Relaxed point defects in Hg3In2As4Se12 (P-42c)

Each is one defect in a periodic cell, named by the atoms that it adds and removes. Nearby atoms may have rearranged, and its site needn't be the most stable one. Unless it was free, the lattice is the bulk crystal's, which may come from another functional.

In in place of one Se atom (As16Hg12In9Se47, charge -2, atomic moments summing to 0.6 μB), loosely relaxed in r2SCAN+rVV10:
84
Lattice="0 11.2236 -10.293 11.2236 0 -10.293 -11.2236 0 -10.293" pbc="T T T"
Se -1.689 9.808 -27.207
Se -4.388 9.919 -25.027
Se 1.385 9.524 -24.677
In -2.737 11.147 -23.356
In 8.411 11.181 -23.062
Hg 5.592 8.297 -22.994
Se -1.132 9.483 -22.207
Se -3.577 6.888 -22.014
Se 4.245 10.234 -21.638
Se -6.71 9.964 -21.261
As 2.372 8.752 -21.053
As -2.702 2.806 -20.609
As -2.673 8.622 -20.574
As 2.767 2.807 -20.385
As 8.472 8.423 -20.44
Se 0.966 4.382 -19.82
In 1.149 10.924 -19.817
Hg 5.29 5.998 -19.718
Se -0.941 7.223 -19.618
Se -1.78 1.202 -19.096
Se -9.437 9.878 -19.123
Se -4.17 3.906 -19.031
Se -6.858 7.296 -19.02
Se 3.423 8.183 -18.993
Hg -2.58 5.84 -18.088
Hg 2.338 5.891 -18.052
In -0.072 2.756 -17.988
In 0.223 9.107 -17.808
Se 4.18 4.104 -17.214
Se 6.883 7.318 -17.15
Se 1.801 1.34 -16.963
Se -6.742 3.613 -16.859
Se -4.354 7.444 -16.868
Se -1.958 10.07 -16.694
Se -9.945 6.65 -16.332
Se -1.147 4.408 -16.228
Se 0.968 7.124 -16.085
As -8.245 8.277 -15.634
As -2.907 2.847 -15.542
As 2.812 2.953 -15.538
Hg 5.565 5.63 -15.496
As 8.451 8.242 -15.508
Hg -5.562 5.569 -15.403
As 2.81 8.561 -15.375
As -8.366 2.756 -15.267
As -2.783 8.419 -15.264
Se 4.559 1.33 -14.956
Se -4.478 10.002 -14.452
Se -6.705 1.2 -14.389
Se -1.286 1.637 -14.285
Se 7.435 4.374 -14.028
Se -7.466 6.76 -13.902
Se 3.756 6.839 -13.907
Se -3.671 4.405 -13.832
Se 1.36 9.518 -13.741
In 2.892 0.092 -13.329
Hg 5.534 2.819 -12.849
Hg 5.688 8.3 -12.827
In -8.305 0.009 -12.657
Hg -5.556 2.994 -12.567
Se 1.302 1.808 -12.265
Se 3.844 4.399 -11.785
Se -1.302 9.341 -11.805
Se -9.909 1.72 -11.641
Se -7.42 4.453 -11.52
Se -3.969 6.766 -11.41
Se -4.21 1.035 -11.176
Se 6.828 1.189 -11.046
As -2.567 2.649 -10.351
Hg 5.673 5.539 -10.42
As 2.825 8.309 -10.3
As 2.571 1.97 -10.188
Se 1.179 3.861 -9.455
Se -1.05 6.755 -9.52
Se -1.479 0.949 -8.951
Se -4.168 3.517 -8.827
Hg 2.864 5.27 -7.926
Hg -2.689 5.424 -7.812
In 0.095 8.307 -7.707
In 0.06 2.484 -7.524
Se 1.88 1.066 -6.372
Se -1.089 4.212 -5.931
As -2.824 2.668 -5.14
Se -1.31 1.756 -3.54

In in place of one Hg atom (As16Hg11In9Se48, charge +1), relaxed in r2SCAN+rVV10:
84
Lattice="0 11.2236 -10.293 11.2236 0 -10.293 -11.2236 0 -10.293" pbc="T T T"
In -0.002 8.489 -28.294
Se -1.796 9.96 -27.2
As 2.805 8.503 -25.789
As -2.748 8.394 -25.69
Se -4.362 10.078 -24.939
Se 1.24 9.482 -24.289
Hg 5.571 8.519 -23.208
In -2.722 11.19 -23.184
Hg -5.604 8.479 -23.14
Se -3.776 6.872 -22.08
Se -1.252 9.445 -22.023
Se -6.877 10.097 -21.379
Se 4.333 10.096 -21.402
As -2.725 2.817 -20.655
As 2.692 8.424 -20.7
Hg -5.613 5.609 -20.558
In 5.607 5.611 -20.586
As 2.822 2.72 -20.48
As -2.828 8.485 -20.526
As 8.396 8.505 -20.478
Se 1.144 4.353 -19.773
Se -1.137 6.866 -19.787
Se -1.723 1.236 -19.183
Se 4.333 7.399 -19.151
Se -9.507 9.981 -19.177
Se -4.324 3.758 -19.08
Se -6.902 7.464 -19.082
Se 1.796 9.948 -19.126
In -0.005 2.725 -18.003
Hg -2.74 5.606 -18.011
Hg 2.718 5.579 -17.956
Hg 8.492 5.641 -17.957
In -0.007 8.479 -18.022
Se -6.88 3.773 -16.958
Se -4.344 7.453 -16.96
Se 1.792 1.257 -16.909
Se 4.373 3.785 -16.936
Se 6.841 7.44 -16.938
Se -1.757 9.966 -16.884
Se -1.13 4.344 -16.235
Se -10.095 6.874 -16.233
Se 1.143 6.887 -16.233
As -2.812 2.721 -15.497
Hg -5.611 5.614 -15.46
As 2.824 8.514 -15.483
As 2.738 2.826 -15.398
Hg 5.609 5.612 -15.373
As -2.728 8.388 -15.4
Se 4.356 1.145 -14.648
Se -6.883 1.151 -14.648
Se -4.342 10.078 -14.647
Se -1.242 1.742 -14.002
Se 1.243 9.514 -14.011
Se -3.766 4.347 -13.944
Se 7.463 4.319 -13.913
Se -7.458 6.88 -13.946
Se 3.753 6.904 -13.913
In 2.721 0.034 -12.886
Hg -5.571 2.707 -12.914
In -2.74 11.209 -12.855
Hg 5.6 2.738 -12.848
Se -9.933 1.829 -11.751
Se 3.774 4.35 -11.788
Se -7.39 4.354 -11.752
Se -1.293 9.39 -11.751
Se 1.248 1.78 -11.732
Se -3.84 6.871 -11.748
Se -4.335 1.127 -11.112
Se 6.877 1.124 -11.089
As -2.7 2.804 -10.409
As 2.721 8.406 -10.361
As 2.824 2.738 -10.232
Se 1.133 4.36 -9.496
Se -1.155 6.866 -9.48
Se -4.345 3.821 -8.858
Se -1.798 1.279 -8.839
In 0.005 2.746 -7.73
Hg 2.741 5.616 -7.72
Se 1.752 1.26 -6.586
Se -1.151 4.336 -5.943
As -2.83 2.71 -5.19
As 2.725 2.84 -5.106
Se -1.243 1.716 -3.72
In 2.747 0.015 -2.561

In in place of one Hg atom (As16Hg11In9Se48, charge -1), loosely relaxed in r2SCAN+rVV10:
84
Lattice="0 11.2236 -10.293 11.2236 0 -10.293 -11.2236 0 -10.293" pbc="T T T"
Se -1.627 9.965 -27.085
As -2.599 8.404 -25.577
Se -4.282 10.071 -24.909
Se 1.34 9.592 -24.448
In -2.733 11.205 -23.082
In 8.321 11.196 -23.14
Hg 5.481 8.473 -22.864
Se -3.727 6.852 -22.12
Se -1.212 9.436 -22.011
Se 4.427 10.366 -21.482
Se -6.867 10.055 -21.447
As -2.682 2.803 -20.632
As -2.828 8.485 -20.552
As 8.403 8.473 -20.54
As 2.667 2.618 -20.446
Hg 5.682 5.669 -20.276
As 2.665 7.901 -20.272
Se 0.864 4.146 -19.796
Se -1.178 6.898 -19.699
Se -9.446 9.985 -19.175
Se -1.966 1.123 -19.081
Se -4.328 3.782 -19.113
Se -6.875 7.447 -19.136
Se 1.797 9.805 -19.095
Se 4.757 7.762 -18.993
In 2.426 5.974 -18.436
In -0.198 2.577 -17.953
Hg -2.815 5.624 -17.971
In -11.172 8.474 -18.018
In -0.108 8.592 -17.931
Se 4.038 4.137 -17.276
Se 1.706 1.265 -16.866
Se -6.819 3.777 -16.929
Se -4.427 7.42 -16.885
Se 7.079 7.445 -16.89
Se -1.921 10.008 -16.841
Se -10.019 6.84 -16.277
Se 1.097 6.85 -16.261
Se -1.235 4.296 -16.215
Hg 5.559 5.625 -15.609
As 2.812 8.481 -15.569
As 2.658 2.976 -15.548
As -8.311 8.427 -15.48
As -2.926 2.711 -15.417
As -8.437 2.83 -15.387
Hg -5.668 5.615 -15.309
As -2.84 8.413 -15.332
Se 4.394 1.382 -14.895
Se -6.792 1.201 -14.572
Se -4.493 10.026 -14.583
Se 7.41 4.356 -14.115
Se 1.252 9.479 -14.068
Se -1.297 1.742 -13.974
Se 3.783 6.884 -14.007
Se -3.811 4.328 -13.84
Se -7.504 6.834 -13.831
In 2.914 0.058 -13.003
Hg 5.626 2.758 -12.934
Hg 5.641 8.418 -12.913
In 2.76 11.206 -12.918
Hg -5.675 2.81 -12.675
Se 1.327 1.839 -11.967
Se -9.971 1.775 -11.877
Se 3.799 4.384 -11.843
Se -3.791 6.848 -11.768
Se -1.306 9.491 -11.767
Se -7.448 4.362 -11.488
Se 6.791 1.212 -11.087
Se -4.325 1.125 -11.004
As 2.849 2.702 -10.365
As 2.727 8.396 -10.382
As -2.668 2.799 -10.304
Hg 5.643 5.59 -10.323
Se 1.18 4.309 -9.527
Se -1.078 6.886 -9.517
Se -1.586 1.183 -8.925
Se -4.208 3.726 -8.672
Hg 2.797 5.562 -7.775
In 0.117 2.679 -7.732
Hg -2.57 5.596 -7.676
Se 1.881 1.213 -6.588
Se -1.021 4.251 -5.924
As -2.795 2.676 -5.264
Se -1.339 1.7 -3.664

In in place of one As atom (As15Hg12In9Se48, charge -2), relaxed in r2SCAN+rVV10:
84
Lattice="0 11.2236 -10.293 11.2236 0 -10.293 -11.2236 0 -10.293" pbc="T T T"
In -0.075 8.704 -28.175
Se -1.983 10.038 -27.092
As 2.741 8.539 -25.825
As -2.836 8.427 -25.586
Se -4.502 10.009 -24.789
Se 1.247 9.51 -24.235
In -2.89 11.188 -23.08
Hg -5.739 8.443 -22.834
Se -3.842 6.803 -21.984
Se -1.336 9.455 -21.999
Se 4.384 10.057 -21.396
Se -6.917 10.27 -21.425
As -2.636 2.737 -20.668
As 2.74 8.389 -20.669
As 8.481 8.539 -20.602
Hg 5.645 5.626 -20.534
As -2.849 8.419 -20.482
Hg -5.611 5.633 -20.164
Se 1.179 4.268 -19.785
Se -1.105 6.827 -19.789
Se -1.462 1.08 -19.412
Se 1.737 9.966 -19.195
Se 4.312 7.449 -19.068
Se -7.008 7.512 -19.081
Se -4.208 3.595 -19.017
Se -9.592 10.101 -18.994
In 0.141 2.528 -18.046
Hg -2.673 5.528 -17.987
Hg 2.757 5.54 -18.023
Hg 8.438 5.724 -17.981
In 0.038 8.442 -18.021
Se -6.964 3.868 -17.085
Se -4.282 7.431 -17.038
Se 1.956 1.189 -16.86
Se 4.388 3.788 -16.872
Se 6.785 7.459 -16.851
Se -1.711 9.94 -16.899
Se -1.05 4.157 -16.299
Se 1.159 6.83 -16.245
Se -10.222 6.937 -16.158
Hg -5.639 5.624 -15.573
As -2.81 2.645 -15.495
As -8.459 2.897 -15.458
As 2.892 8.411 -15.489
As -2.695 8.348 -15.429
As 2.782 2.844 -15.312
Hg 5.552 5.644 -15.296
Se -6.785 1.25 -14.781
Se -4.318 10.036 -14.689
Se 4.416 1.169 -14.572
Se 1.306 9.699 -14.282
Se -3.759 4.37 -14.059
Se -7.437 6.913 -14.017
Se -1.33 1.7 -13.891
Se 7.481 4.331 -13.899
Se 3.677 6.84 -13.802
In -8.343 0.055 -12.973
Hg -5.583 2.782 -12.915
Hg -5.584 8.441 -12.902
In -2.671 11.161 -12.936
In 2.772 0.028 -12.845
Hg 5.656 2.75 -12.756
Se -9.885 1.893 -11.993
Se -1.176 9.331 -11.929
Se -7.394 4.408 -11.81
Se -3.744 6.872 -11.781
Se 1.274 1.78 -11.74
Se 3.879 4.332 -11.649
Se 6.974 1.043 -11.113
Se -4.427 1.222 -11.037
In 2.153 8.207 -10.736
As -8.361 2.699 -10.366
As -2.711 2.867 -10.361
As 2.795 2.75 -10.175
Se 1.081 4.383 -9.526
Se -1.133 6.961 -9.38
Se -1.743 1.264 -8.889
Se -4.293 3.805 -8.758
In -0.015 2.78 -7.747
Hg 2.614 5.803 -7.729
Se 1.745 1.306 -6.613
Se -1.168 4.365 -5.957
As -2.851 2.747 -5.221
Se -1.239 1.72 -3.795

In in place of one As atom (As15Hg12In9Se48, charge -1, atomic moments summing to 0.6 μB), relaxed in r2SCAN+rVV10:
84
Lattice="0 11.2236 -10.293 11.2236 0 -10.293 -11.2236 0 -10.293" pbc="T T T"
In -0.119 8.65 -28.236
Se -1.959 10.031 -27.109
As 2.749 8.548 -25.817
As -2.812 8.444 -25.579
Se -4.449 10.071 -24.811
Se 1.236 9.458 -24.215
In 2.748 11.214 -23.118
Hg -5.674 8.471 -22.951
Se -3.818 6.834 -22.008
Se -1.317 9.481 -21.966
Se -6.825 10.331 -21.48
Se 4.383 10.037 -21.391
Hg 5.619 5.617 -20.555
As 2.746 8.371 -20.642
As 8.407 8.513 -20.607
As -2.837 8.439 -20.465
Hg -5.605 5.555 -20.374
Se 1.192 4.29 -19.776
Se -1.101 6.831 -19.799
Se -1.499 1.127 -19.393
Se 1.751 9.953 -19.168
Se -9.827 10.23 -19.15
Se 4.334 7.441 -19.053
Se -4.236 3.628 -19.042
Se -6.91 7.419 -19.046
In 0.117 2.58 -18.04
Hg -2.673 5.53 -18.01
Hg 2.789 5.534 -18.005
Hg 8.408 5.707 -17.958
In 0.047 8.424 -18.012
Se -6.943 3.846 -17.089
Se -4.276 7.431 -17.045
Se 1.908 1.194 -16.851
Se -1.693 9.93 -16.887
Se 4.392 3.764 -16.844
Se 6.784 7.46 -16.813
Se -1.057 4.202 -16.293
Se 1.176 6.822 -16.228
Se -10.196 6.956 -16.237
Hg -5.624 5.619 -15.583
As -2.794 2.658 -15.504
As -8.458 2.903 -15.462
As 2.884 8.426 -15.481
As -2.7 8.347 -15.428
As 2.766 2.813 -15.307
Hg 5.585 5.604 -15.274
Se -6.794 1.25 -14.779
Se -4.336 10.031 -14.704
Se 4.38 1.122 -14.573
Se -3.753 4.372 -14.065
Se 1.307 9.601 -14.15
Se -7.45 6.897 -14.048
Se -1.292 1.736 -13.907
Se 7.478 4.299 -13.855
Se 3.712 6.868 -13.804
Hg -5.583 2.802 -12.925
Hg -5.606 8.443 -12.918
In -2.696 11.155 -12.945
In -2.832 0.003 -12.784
Hg 5.642 2.691 -12.77
Se -9.917 1.883 -11.961
Se -1.228 9.335 -11.885
Se -7.419 4.404 -11.83
Se -3.778 6.85 -11.81
Se 1.25 1.734 -11.702
Se 3.826 4.289 -11.698
Se 6.968 1.038 -11.106
Se -4.387 1.265 -11.056
As -8.367 2.709 -10.363
As 8.568 2.758 -10.387
In 2.532 8.491 -10.44
As -2.705 2.9 -10.327
As 2.783 2.713 -10.168
Se 1.07 4.349 -9.52
Se -1.184 6.933 -9.411
Se -1.778 1.276 -8.85
Se -4.326 3.811 -8.752
Hg 2.605 5.722 -7.76
In -0.036 2.767 -7.706
Se 1.743 1.298 -6.598
Se -1.178 4.379 -5.934
As -2.861 2.749 -5.217
Se -1.246 1.681 -3.83
In 2.848 0.089 -2.702
